Relaxed structures: Sr2Si3O8

In Sr2Si3O8, every Sr atom was replaced by Ca, Ba or Pb. Each began in the structure of Sr2Si3O8, and the atoms and the lattice relaxed within its symmetry.

Sr2Si3O8 (C2/m), unstable to distortion according to a learned potential, relaxed in HSE06 (VASP):
{"group": "C2/m", "cell": {"a": 11.653, "b": 5.669, "c": 4.707, "beta": 109.39}, "sites": [["O", "4i", 0.09, 0, 0.3912], ["O", "4i", 0.0959, 0.5, 0.474], ["O", "8j", 0.0833, 0.2169, 0.8764], ["Si", "2a", 0, 0, 0], ["Si", "4h", 0, 0.2652, 0.5], ["Sr", "4i", 0.2227, 0.5, 0.1708]]}

Ba2Si3O8 (C2/m), unstable to distortion according to a learned potential, relaxed in PBEsol (Quantum ESPRESSO):
{"group": "C2/m", "cell": {"a": 12.06, "b": 6.561, "c": 4.741, "beta": 110.74}, "sites": [["Ba", "4i", 0.2356, 0.5, 0.1687], ["O", "4i", 0.0948, 0.5, 0.4812], ["O", "4i", 0.1297, 0, 0.2962], ["O", "8j", 0.0658, 0.2022, 0.8196], ["Si", "2a", 0, 0, 0], ["Si", "4h", 0, 0.3117, 0.5]]}

Ba2Si3O8 (C2/m), unstable to distortion according to a learned potential, relaxed in r2SCAN (VASP):
{"group": "C2/m", "cell": {"a": 12.09, "b": 6.575, "c": 4.74, "beta": 110.57}, "sites": [["Ba", "4i", 0.2369, 0.5, 0.1713], ["O", "4i", 0.0941, 0.5, 0.4817], ["O", "4i", 0.1308, 0, 0.29], ["O", "8j", 0.0633, 0.2015, 0.815], ["Si", "2a", 0, 0, 0], ["Si", "4h", 0, 0.3131, 0.5]]}

Pb2Si3O8 (C2/m), relaxed in PBEsol (Quantum ESPRESSO) (doubtful: it relaxed to a cell whose proportions differ from the given one's by over 8%):
{"group": "C2/m", "cell": {"a": 13.268, "b": 5.513, "c": 4.705, "beta": 108.87}, "sites": [["O", "4i", 0.0752, 0, 0.3941], ["O", "4i", 0.083, 0.5, 0.4616], ["O", "8j", 0.0737, 0.2249, 0.8832], ["Pb", "4i", 0.1847, 0.5, 0.1555], ["Si", "2a", 0, 0, 0], ["Si", "4h", 0, 0.2547, 0.5]]}

Pb2Si3O8 (C2/m), relaxed in r2SCAN (VASP) (doubtful: it relaxed to a cell whose proportions differ from the given one's by over 8%):
{"group": "C2/m", "cell": {"a": 13.62, "b": 5.491, "c": 4.692, "beta": 108.98}, "sites": [["O", "4i", 0.0726, 0, 0.3941], ["O", "4i", 0.0803, 0.5, 0.4602], ["O", "8j", 0.0715, 0.2256, 0.8838], ["Pb", "4i", 0.1805, 0.5, 0.1567], ["Si", "2a", 0, 0, 0], ["Si", "4h", 0, 0.2548, 0.5]]}

Ba2Si3O8 (C2/m), held on the lattice of Sr2Si3O8, relaxed in HSE06 (VASP):
{"group": "C2/m", "cell": {"a": 11.653, "b": 5.67, "c": 4.707, "beta": 109.39}, "sites": [["Ba", "4i", 0.2221, 0.5, 0.1675], ["O", "4i", 0.0919, 0, 0.3869], ["O", "4i", 0.0974, 0.5, 0.491], ["O", "8j", 0.0774, 0.2151, 0.8699], ["Si", "2a", 0, 0, 0], ["Si", "4h", 0, 0.2653, 0.5]]}

Ba2Si3O8 (C2/m), held on the lattice of Sr2Si3O8, relaxed in PBEsol (Quantum ESPRESSO):
{"group": "C2/m", "cell": {"a": 11.597, "b": 5.676, "c": 4.719, "beta": 109.34}, "sites": [["Ba", "4i", 0.2225, 0.5, 0.1666], ["O", "4i", 0.093, 0, 0.3863], ["O", "4i", 0.099, 0.5, 0.4948], ["O", "8j", 0.0778, 0.2155, 0.8704], ["Si", "2a", 0, 0, 0], ["Si", "4h", 0, 0.2651, 0.5]]}

Ba2Si3O8 (C2/m), held on the lattice of Sr2Si3O8, relaxed in r2SCAN (VASP):
{"group": "C2/m", "cell": {"a": 11.67, "b": 5.686, "c": 4.711, "beta": 109.35}, "sites": [["Ba", "4i", 0.2222, 0.5, 0.1664], ["O", "4i", 0.093, 0, 0.385], ["O", "4i", 0.0976, 0.5, 0.4916], ["O", "8j", 0.0769, 0.2151, 0.8688], ["Si", "2a", 0, 0, 0], ["Si", "4h", 0, 0.2665, 0.5]]}
